Relaxed point defects in BeO2Na2 (Ibam)

Each is one defect in a periodic cell, named by the atoms that it adds and removes. Nearby atoms may have rearranged, and its site needn't be the most stable one. Unless it was free, the lattice is the bulk crystal's, which may come from another functional.

Be in place of one O atom (Be17Na32O31, charge -2, atomic moments summing to 0.9 μB), relaxed in r2SCAN:
80
Lattice="10.1053 0 0 5.0526 0 -8.85 5.0526 9.0682 0" pbc="T T T"
O 10.996 0.887 -8.846
Be 6.051 1.093 -8.848
Na 13.307 1.35 -8.847
Na 15.88 3.491 -8.848
Na 16.864 7.699 -8.849
O 19.033 8.083 -8.848
Be 9.893 8.936 -7.754
Be 12.665 4.545 -7.746
Be 7.673 4.607 -7.728
Be 15.172 9.056 -7.734
Na 14.468 2.95 -6.754
O 13.572 5.398 -6.662
Na 13.294 7.743 -6.701
O 9.302 0.908 -6.622
Na 11.823 1.362 -6.611
Na 9.374 3.18 -6.627
O 11.759 3.671 -6.638
O 6.722 3.793 -6.587
O 8.559 5.414 -6.576
Na 10.839 5.834 -6.639
Na 15.872 5.893 -6.625
Na 8.209 7.61 -6.631
O 10.781 8.033 -6.572
O 16.041 8.166 -6.612
O 14.001 0.705 -6.54
Na 6.904 1.422 -6.547
Be 12.695 4.528 -5.555
Be 7.617 4.585 -5.506
Be 9.97 8.992 -5.538
Be 15.138 9.051 -5.529
O 5.894 0.846 -4.477
Na 5.797 3.199 -4.454
O 11.79 5.434 -4.47
Na 11.878 7.725 -4.465
O 14.172 8.192 -4.53
O 10.948 0.841 -4.371
Na 8.316 1.376 -4.425
Na 13.37 1.377 -4.421
Na 10.849 3.199 -4.397
O 8.518 3.673 -4.4
O 13.57 3.672 -4.45
O 6.737 5.433 -4.382
Na 9.405 5.962 -4.423
Na 14.453 5.963 -4.432
Na 6.826 7.724 -4.382
O 9.124 8.191 -4.316
Be 7.644 4.531 -3.297
Be 12.667 4.586 -3.345
Be 15.022 8.99 -3.309
Be 10.091 9.055 -3.318
O 8.955 0.71 -2.301
Na 11.955 1.425 -2.303
O 11.771 3.793 -2.264
O 13.61 5.413 -2.276
O 15.829 8.027 -2.278
O 4.254 0.91 -2.226
Na 6.776 1.367 -2.234
Na 4.321 3.181 -2.225
O 6.707 3.673 -2.214
O 8.518 5.402 -2.189
Na 5.784 5.83 -2.214
Na 10.819 5.896 -2.226
Na 13.263 7.611 -2.217
Na 8.25 7.743 -2.151
O 10.993 8.169 -2.235
Na 9.417 2.956 -2.093
Be 7.611 4.547 -1.105
Be 12.723 4.605 -1.124
Be 14.947 8.936 -1.093
Be 10.123 9.059 -1.114
Na 3.514 1.583 0
Na 5.856 3.199 0
O 8.444 3.685 -0.001
O 3.61 3.868 -0.001
O 6.717 5.436 0
O 11.803 5.471 0
Na 9.365 5.929 0.001
Na 4.408 5.98 -0.005
Na 6.849 7.724 -0.011
O 9.311 8.149 -0.001

Be in place of one O atom (Be17Na32O31, charge -4), relaxed in r2SCAN:
80
Lattice="10.1053 0 0 5.0526 0 -8.85 5.0526 9.0682 0" pbc="T T T"
Be 6.527 0.459 -8.776
O 11.562 5.113 -8.841
Na 17.046 7.443 -8.77
O 19.188 7.919 -8.827
Na 10.982 2.857 -8.736
Na 11.919 7.064 -7.962
Be 10.6 0.002 -7.825
Be 12.574 4.463 -7.758
Be 7.428 4.584 -7.764
Be 10.054 8.737 -7.652
Na 13.515 8.414 -6.981
O 9.886 1.123 -6.878
O 13.425 5.49 -6.761
Na 12.12 1.403 -6.654
Na 9.112 3.141 -6.736
Na 14.331 3.117 -6.713
O 8.348 5.422 -6.708
Na 6.314 1.582 -6.579
O 11.814 3.64 -6.569
O 6.505 3.832 -6.568
Na 15.675 6.006 -6.563
Na 8.243 7.627 -6.563
O 16.274 8.172 -6.584
O 14.178 0.77 -6.532
Na 10.576 5.552 -6.459
O 10.453 7.731 -6.303
Be 10.328 0.126 -5.642
Be 12.691 4.635 -5.543
Be 7.503 4.679 -5.547
Be 9.886 8.973 -5.411
O 14.168 8.414 -4.834
Na 8.181 1.463 -4.741
Na 11.977 7.75 -4.618
O 5.88 0.861 -4.488
Na 10.809 3.141 -4.521
O 8.482 3.827 -4.502
O 11.742 5.44 -4.459
O 11.087 0.871 -4.43
Na 5.739 3.259 -4.397
O 13.615 3.802 -4.445
O 6.678 5.53 -4.397
Na 9.328 6.193 -4.326
Na 3.24 1.468 -4.178
Na 14.441 6.242 -4.186
Na 6.838 7.811 -4.223
O 9.004 8.374 -4.131
Be 9.806 0.058 -3.489
Be 12.619 4.606 -3.353
Be 5.122 0.041 -3.266
Be 7.579 4.629 -3.343
O 8.951 1.1 -2.696
O 15.396 7.947 -2.524
O 11.13 8.119 -2.382
Na 11.389 1.435 -2.27
Na 6.87 1.493 -2.346
Na 9.329 3.226 -2.286
O 6.666 3.713 -2.307
O 11.682 3.742 -2.331
O 8.44 5.413 -2.167
O 13.462 5.444 -2.203
Na 10.8 5.939 -2.23
O 4.65 1.032 -2.079
Na 4.308 3.255 -2.139
Na 5.881 5.927 -2.088
Na 13.259 7.848 -2.101
Na 8.227 8.119 -1.747
Be 7.518 4.444 -1.109
Be 12.566 4.545 -1.146
Be 10.523 9.005 -1.138
Be 5.328 8.359 -0.939
Na 8.674 1.176 -0.269
O 6.501 0.71 -0.106
Na 3.66 1.475 -0.079
Na 10.921 3.092 -0.067
O 11.58 5.312 -0.058
O 8.441 3.613 -0.022
O 3.39 3.775 -0.014
Na 4.327 5.784 -0.006
Na 9.337 5.887 -0.05
O 9.79 8.106 -0.007

Be in place of one O atom (Be17Na32O31, charge +3, atomic moments summing to 0.3 μB), relaxed in r2SCAN:
80
Lattice="10.1053 0 0 5.0526 0 -8.85 5.0526 9.0682 0" pbc="T T T"
Na 12.656 0.061 -8.834
Be 13.878 2.058 -8.849
O 19.627 8.083 -8.848
Be 10.03 0.077 -7.755
Be 4.978 0.037 -7.742
Be 7.62 4.528 -7.733
Be 12.604 4.538 -7.693
O 14.117 1.266 -7.495
O 16.165 8.267 -6.756
Na 11.89 1.533 -6.729
Na 8.43 7.582 -6.718
O 9.197 0.832 -6.581
Na 9.384 3.155 -6.64
Na 14.531 3.303 -6.571
O 6.728 3.651 -6.622
O 11.701 3.732 -6.63
O 8.521 5.385 -6.628
O 13.555 5.401 -6.649
Na 10.862 5.947 -6.609
Na 15.909 5.865 -6.615
Na 13.358 7.682 -6.629
O 10.909 8.396 -6.645
Na 6.939 1.416 -6.509
Be 10.187 0.002 -5.626
Be 7.62 4.516 -5.526
Be 12.644 4.546 -5.527
Be 10.394 8.854 -5.287
Na 7.078 7.591 -4.661
O 11.108 0.813 -4.477
Na 3.35 1.365 -4.457
Na 10.902 3.158 -4.473
O 13.55 3.64 -4.452
O 6.057 0.813 -4.371
Na 8.403 1.365 -4.394
Na 5.85 3.158 -4.376
O 8.498 3.64 -4.399
O 6.725 5.412 -4.433
O 11.777 5.411 -4.418
Na 9.441 5.823 -4.418
Na 14.493 5.823 -4.433
O 9.318 8.162 -4.43
O 14.37 8.16 -4.425
Na 12.132 7.59 -4.191
Be 15.444 8.851 -3.564
Be 7.592 4.545 -3.324
Be 12.672 4.515 -3.325
Be 5.133 0.002 -3.226
O 4.142 0.831 -2.271
Na 11.991 1.413 -2.341
Na 9.479 3.301 -2.277
Na 4.331 3.155 -2.211
O 11.781 3.649 -2.228
O 6.649 3.732 -2.221
O 8.503 5.4 -2.202
O 13.573 5.385 -2.222
Na 5.809 5.947 -2.243
Na 10.857 5.865 -2.237
Na 8.306 7.681 -2.222
O 15.957 8.394 -2.205
Na 6.841 1.53 -2.115
Na 13.477 7.582 -2.125
O 11.108 8.264 -2.098
O 9.059 1.263 -1.349
Be 7.551 4.538 -1.157
Be 10.026 0.036 -1.106
Be 4.978 0.076 -1.098
Be 12.672 4.527 -1.117
O 5.709 1.026 -0.002
Na 3.341 1.465 -0.002
Na 11.03 3.164 0.001
Na 5.761 3.251 -0.001
O 8.482 3.55 0.001
O 3.453 3.68 0
O 11.723 5.322 0
O 6.768 5.39 0
Na 4.403 5.799 -0.001
Na 9.228 5.84 -0.001
Na 11.266 7.341 -0.001
Na 6.837 7.664 -0.001
O 9.157 8.208 -0.001

Be in place of one O atom (Be17Na32O31, charge +1, atomic moments summing to 0.6 μB), relaxed in r2SCAN:
80
Lattice="10.1053 0 0 5.0526 0 -8.85 5.0526 9.0682 0" pbc="T T T"
Na 8.36 1.474 -8.834
O 8.535 3.72 -8.849
Be 5.482 1.277 -8.211
Be 10.083 0.013 -7.751
Be 12.649 4.522 -7.762
Be 7.635 4.577 -7.732
Be 10.055 8.561 -7.736
O 4.517 0.925 -7.007
Na 14.474 3.2 -6.66
O 13.558 5.391 -6.664
O 9.213 0.884 -6.627
Na 11.835 1.396 -6.622
Na 9.41 3.189 -6.628
O 11.77 3.638 -6.643
O 6.679 3.783 -6.62
O 8.561 5.384 -6.615
Na 10.856 5.762 -6.647
Na 15.884 5.93 -6.636
Na 8.172 7.563 -6.579
Na 13.317 7.682 -6.638
O 10.905 7.958 -6.57
O 16.058 8.237 -6.633
Na 7.033 1.574 -6.383
Be 10.169 9.033 -5.562
Be 10.08 0.007 -5.521
Be 12.668 4.521 -5.544
Be 7.612 4.572 -5.529
O 5.971 0.842 -4.485
Na 9.391 5.98 -4.455
O 9.092 8.347 -4.538
O 10.945 0.881 -4.369
Na 5.795 3.205 -4.413
Na 10.834 3.202 -4.403
O 8.486 3.656 -4.424
O 13.569 3.664 -4.449
O 6.739 5.449 -4.414
O 11.76 5.386 -4.439
Na 14.443 5.911 -4.439
Na 11.918 7.652 -4.429
Na 16.898 7.718 -4.406
O 14.243 8.189 -4.43
Na 8.387 1.38 -4.321
Na 13.265 1.432 -4.3
Be 5.002 0.028 -3.372
Be 7.619 4.546 -3.322
Be 12.661 4.536 -3.332
Be 15.124 9.018 -3.296
Na 6.759 1.373 -2.268
O 13.592 5.376 -2.251
Na 8.32 7.686 -2.289
O 10.913 8.181 -2.282
O 4.133 0.887 -2.242
Na 9.347 3.082 -2.191
Na 4.328 3.165 -2.213
O 6.7 3.664 -2.234
O 11.756 3.699 -2.218
O 8.515 5.397 -2.209
Na 5.789 5.872 -2.24
Na 10.835 5.874 -2.238
Na 13.257 7.595 -2.236
O 5.922 8.156 -2.191
O 9.124 0.745 -2.15
Na 11.808 1.401 -2.118
Be 5.003 0.006 -1.134
Be 7.585 4.534 -1.121
Be 12.701 4.57 -1.122
Be 15.042 8.869 -1.116
Na 8.152 1.382 -0.103
Na 10.74 3.616 -0.082
Na 6.964 7.622 -0.099
O 5.914 0.877 -0.029
Na 5.803 3.182 -0.017
O 8.458 3.669 -0.023
O 6.691 5.392 -0.013
O 11.827 5.499 -0.012
Na 4.384 5.839 -0.011
Na 9.331 5.98 -0.014
Na 11.838 7.719 -0.023
O 14.156 8.023 -0.006
O 9.179 8.23 -0.006

Be in place of one O atom (Be17Na32O31, charge -1, atomic moments summing to 0.5 μB), loosely relaxed in r2SCAN:
80
Lattice="10.1053 0 0 5.0526 0 -8.85 5.0526 9.0682 0" pbc="T T T"
Na 13.279 1.374 -8.833
Na 8.587 1.596 -8.831
O 13.522 3.681 -8.843
O 8.641 3.848 -8.849
Na 9.449 5.945 -8.835
Na 11.934 7.702 -8.839
O 19.014 8.052 -8.849
O 14.325 8.168 -8.841
Be 9.896 8.861 -7.786
Be 10.106 0 -7.723
Be 12.669 4.55 -7.744
Be 7.653 4.595 -7.736
Na 14.464 3.068 -6.704
O 13.573 5.4 -6.654
Na 13.317 7.731 -6.667
O 14.138 0.784 -6.65
O 9.28 0.898 -6.593
Na 6.912 1.413 -6.551
Na 11.845 1.371 -6.618
Na 9.381 3.184 -6.615
O 11.764 3.667 -6.64
O 6.691 3.757 -6.61
O 8.527 5.402 -6.58
Na 10.832 5.82 -6.633
Na 15.886 5.912 -6.628
Na 8.205 7.62 -6.616
O 10.802 8.023 -6.608
O 16.055 8.194 -6.612
Be 10.017 9.01 -5.571
Be 12.682 4.531 -5.55
Be 7.595 4.564 -5.512
Be 15.155 9.06 -5.507
O 5.909 0.838 -4.487
Na 13.378 1.389 -4.456
O 13.568 3.667 -4.453
O 11.782 5.426 -4.462
Na 11.878 7.707 -4.467
O 14.249 8.164 -4.464
O 10.961 0.863 -4.353
Na 8.318 1.362 -4.403
Na 5.8 3.189 -4.435
Na 10.843 3.208 -4.399
O 8.493 3.655 -4.408
O 6.722 5.427 -4.384
Na 14.453 5.917 -4.44
Na 9.374 5.957 -4.432
Na 6.815 7.722 -4.375
O 9.111 8.223 -4.392
Be 7.628 4.523 -3.299
Be 12.67 4.573 -3.343
Be 15.066 9.022 -3.27
Be 10.068 9.055 -3.342
O 8.944 0.686 -2.267
Na 11.984 1.451 -2.307
O 11.78 3.774 -2.255
O 13.618 5.41 -2.274
O 4.213 0.904 -2.24
Na 6.759 1.356 -2.237
Na 4.335 3.19 -2.224
O 6.707 3.665 -2.205
O 8.516 5.397 -2.201
Na 5.803 5.888 -2.201
Na 10.814 5.875 -2.233
Na 13.22 7.594 -2.233
Na 8.293 7.718 -2.182
O 5.849 8.173 -2.154
O 10.948 8.164 -2.247
Na 9.384 2.963 -2.132
Be 7.616 4.542 -1.108
Be 12.724 4.605 -1.125
Be 14.87 8.927 -1.067
Be 10.091 9.059 -1.119
O 5.919 0.89 -0.004
Be 0.999 1.049 -0.028
Na 5.854 3.208 0
Na 10.811 3.488 -0.041
O 6.728 5.429 -0.002
O 11.788 5.461 -0.007
Na 9.361 5.936 -0.001
Na 11.785 7.689 -0.004

Be in place of one O atom (Be17Na32O31, charge -3, atomic moments summing to 0.5 μB), relaxed in r2SCAN:
80
Lattice="10.1053 0 0 5.0526 0 -8.85 5.0526 9.0682 0" pbc="T T T"
Be 6.53 0.474 -8.775
Na 9.383 5.804 -8.843
Na 17.065 7.495 -8.777
O 19.268 7.982 -8.838
O 14.758 8.117 -8.844
Na 10.98 2.882 -8.745
Na 11.952 7.056 -7.999
Be 10.545 0.004 -7.817
Be 12.581 4.471 -7.764
Be 7.452 4.583 -7.765
Be 10.067 8.724 -7.596
O 9.815 1.115 -6.857
Na 13.492 8.345 -6.918
O 13.422 5.51 -6.761
Na 12.106 1.393 -6.66
Na 14.334 3.122 -6.713
Na 9.184 3.186 -6.716
O 8.37 5.427 -6.709
O 14.205 0.763 -6.58
O 11.818 3.641 -6.578
O 6.533 3.823 -6.58
Na 15.697 6.001 -6.572
O 16.254 8.188 -6.593
Na 6.356 1.595 -6.544
Na 10.603 5.57 -6.456
Na 8.237 7.628 -6.538
O 10.477 7.743 -6.306
Be 10.305 0.135 -5.631
Be 7.519 4.675 -5.55
Be 12.693 4.635 -5.544
Be 9.888 8.981 -5.409
O 14.158 8.419 -4.807
Na 8.186 1.478 -4.704
Na 11.96 7.748 -4.584
O 5.853 0.866 -4.47
Na 10.816 3.15 -4.513
O 8.496 3.825 -4.499
O 13.624 3.802 -4.453
O 11.087 0.875 -4.423
Na 5.741 3.279 -4.409
O 11.747 5.434 -4.448
O 6.679 5.515 -4.408
Na 9.331 6.182 -4.32
Na 6.811 7.79 -4.272
Na 3.248 1.484 -4.205
Na 14.442 6.238 -4.213
O 8.976 8.368 -4.162
Be 9.821 0.062 -3.48
Be 12.641 4.6 -3.352
Be 5.072 0.03 -3.264
Be 7.583 4.627 -3.346
O 8.945 1.068 -2.662
O 15.449 7.93 -2.54
O 11.094 8.131 -2.364
Na 6.838 1.463 -2.337
Na 11.457 1.452 -2.279
Na 9.322 3.208 -2.289
O 6.677 3.698 -2.309
O 11.721 3.721 -2.319
O 8.436 5.433 -2.171
O 13.486 5.443 -2.203
Na 10.826 5.93 -2.232
O 4.523 0.998 -2.079
Na 4.327 3.246 -2.141
Na 5.818 5.865 -2.112
Na 13.273 7.849 -2.128
Na 8.172 8.019 -1.798
Be 7.526 4.452 -1.116
Be 12.591 4.543 -1.143
Be 10.448 8.998 -1.131
Be 5.374 8.371 -1.008
Na 8.665 1.181 -0.264
O 6.434 0.719 -0.109
Na 10.877 3.144 -0.063
O 11.62 5.338 -0.059
Na 9.373 5.879 -0.052
Na 3.64 1.471 -0.032
O 8.453 3.627 -0.023
O 3.403 3.752 -0.011
O 6.513 5.122 -0.005

Be in place of one Na atom (Be17Na31O32, charge +1), loosely relaxed in r2SCAN:
80
Lattice="10.1053 0 0 5.0526 0 -8.85 5.0526 9.0682 0" pbc="T T T"
O 11.01 0.916 -8.846
O 16.515 5.183 -8.795
O 11.945 5.351 -8.832
Na 9.355 5.885 -8.823
Na 14.338 6.165 -8.769
Na 11.891 7.697 -8.84
O 19.26 8.131 -8.844
O 14.19 8.33 -8.848
Be 10.079 9.012 -7.751
Be 10.07 0.071 -7.747
Be 7.537 4.395 -7.707
Be 12.691 4.651 -7.638
Na 14.665 3.103 -6.904
O 14.254 0.847 -6.651
Na 6.801 1.328 -6.715
Na 11.945 1.343 -6.668
O 11.861 3.655 -6.69
O 8.42 5.406 -6.688
O 16.032 8.212 -6.659
O 9.193 0.889 -6.622
Na 9.388 3.136 -6.641
O 6.772 3.57 -6.565
O 13.628 5.383 -6.582
Na 10.8 5.891 -6.581
Na 15.956 5.903 -6.608
Na 8.287 7.709 -6.628
Na 13.365 7.725 -6.606
O 10.979 8.154 -6.625
Be 10.101 0.018 -5.533
Be 7.606 4.504 -5.525
Be 12.713 4.486 -5.522
Be 10.085 9.066 -5.53
Na 8.266 1.381 -4.497
Na 5.765 3.13 -4.462
Na 9.322 5.966 -4.454
O 5.947 0.86 -4.432
O 10.984 0.871 -4.404
Na 13.336 1.386 -4.421
Na 10.867 3.165 -4.438
O 8.548 3.713 -4.436
O 6.666 5.353 -4.421
O 11.73 5.396 -4.435
Na 14.503 5.959 -4.447
Na 6.836 7.693 -4.41
Na 11.887 7.729 -4.44
O 9.175 8.227 -4.417
O 14.234 8.201 -4.45
O 13.497 3.68 -4.315
Be 12.68 4.678 -3.385
Be 5.032 0.031 -3.322
Be 7.62 4.555 -3.337
Be 15.122 9.034 -3.323
Na 9.248 2.958 -2.408
O 8.488 5.513 -2.283
Na 10.778 6.007 -2.324
O 9.154 0.77 -2.214
O 4.132 0.923 -2.225
Na 6.853 1.333 -2.201
Na 4.388 3.166 -2.205
O 6.835 3.648 -2.153
O 13.376 5.364 -2.151
Na 5.875 5.882 -2.187
Na 13.326 7.678 -2.224
Na 8.275 7.792 -2.224
O 5.914 8.136 -2.224
O 10.969 8.238 -2.191
Na 11.779 1.4 -2.132
O 11.367 3.663 -1.899
Be 7.784 4.591 -1.16
Be 5.014 0.081 -1.099
Be 12.577 4.459 -1.065
Be 15.126 8.981 -1.105
Be 10.536 4.052 -0.595
O 9.033 3.813 -0.226
O 0.854 0.769 -0.008
Na 3.156 1.445 -0.006
Na 8.489 1.481 -0.041
Na 5.843 3.189 -0.007
O 3.444 3.709 -0.017
Na 11.873 7.753 -0.001
